Relaxed point defects in ScSbO4 (I41md)

Each is one defect in a periodic cell, named by the atoms that it adds and removes. Nearby atoms may have rearranged, and its site needn't be the most stable one. Unless it was free, the lattice is the bulk crystal's, which may come from another functional.

Sb in place of one Sc atom (O64Sb17Sc15, charge +2), loosely relaxed in r2SCAN:
96
Lattice="6.6747 -6.6747 6.3825 6.6747 6.6747 6.3825 -6.6747 -6.6747 6.3825" pbc="T T T"
O 1.247 0 1.575
O 0 -2.036 3.268
Sb 0 -0.001 3.255
O 1.295 -0.001 4.675
Sc 3.332 -0.001 4.719
O 4.64 -3.363 4.889
O -2.052 -3.325 4.879
Sb 0 -3.324 4.851
O 2.052 -3.326 4.879
O 4.64 3.362 4.889
O 0 -4.632 6.281
O 0 -2.034 6.291
Sc 0 -0.001 6.331
Sb -3.331 -3.331 6.438
Sb 3.331 -3.33 6.438
Sb 3.331 3.329 6.438
O -3.331 -5.388 6.466
O 3.329 -5.388 6.466
O 3.332 -1.284 6.476
O 3.332 1.282 6.475
O -2.041 -3.342 7.884
Sc 0 -3.347 7.916
O 2.041 -3.342 7.884
O 4.64 -3.338 7.871
O 4.64 3.336 7.871
Sb -3.283 -6.675 8.004
Sb 3.284 -6.676 8.004
O 5.428 -6.675 7.957
Sc 6.675 -3.283 7.966
Sb 3.34 -0.001 8.03
Sc 6.675 3.282 7.966
O -1.27 -6.675 8.075
O 1.271 -6.675 8.076
O 1.284 0.001 8.101
O 5.392 -0.002 8.072
O 7.958 -0.001 8.073
O -3.379 -7.961 9.443
O 3.38 -7.961 9.443
O -3.38 -5.39 9.444
O 3.38 -5.39 9.444
Sc -3.34 -3.341 9.513
Sc 3.34 -3.341 9.513
O 3.316 -1.291 9.482
O 3.318 1.289 9.482
Sc 3.341 3.339 9.513
Sb 0 -6.676 9.635
Sb 0 -0.002 9.621
Sb 6.674 -0.001 9.623
O -0.001 -8.732 9.672
O -0.001 -4.62 9.672
O 6.674 -4.641 9.651
O 6.674 -2.056 9.684
O 0 -2.023 9.696
O 6.674 2.053 9.684
O -1.299 -6.676 11.071
O 1.298 -6.676 11.071
Sc 3.342 -6.676 11.101
O 5.38 -6.676 11.058
Sc 3.388 -0.002 11.106
O 5.387 -0.002 11.067
O 7.963 -0.001 11.066
Sc 9.962 0 11.106
Sb 0 -10.014 11.215
Sb 6.674 -3.352 11.234
Sb 0 -3.336 11.214
O 1.264 0 11.181
O 2.035 -10.037 11.271
O 8.727 -3.35 11.261
O 2.035 -3.314 11.271
O 4.623 -3.349 11.262
O 0 -11.393 12.706
O 0 -8.752 12.669
Sc 0 -6.675 12.7
O 0 -4.598 12.668
O 6.674 -4.643 12.672
O 0.002 -1.958 12.706
O 6.675 -2.045 12.665
Sb 0.001 -0.001 12.718
Sc 6.676 -0.001 12.708
Sb 3.343 -3.346 12.821
O 3.343 -1.289 12.849
O 10.004 -1.289 12.848
O 3.342 -7.959 12.858
O 3.342 -5.393 12.858
O 2.035 -10.012 14.254
O 2.035 -3.34 14.254
O 4.634 -3.335 14.266
Sc 6.675 -3.332 14.298
O 8.716 -3.336 14.267
Sb 3.335 -6.676 14.412
O 5.391 -6.675 14.483
O 3.359 -7.966 15.864
O 3.358 -5.385 15.864
Sc 3.335 -3.335 15.895
O 6.674 -4.654 16.079
O 5.411 -6.676 17.564
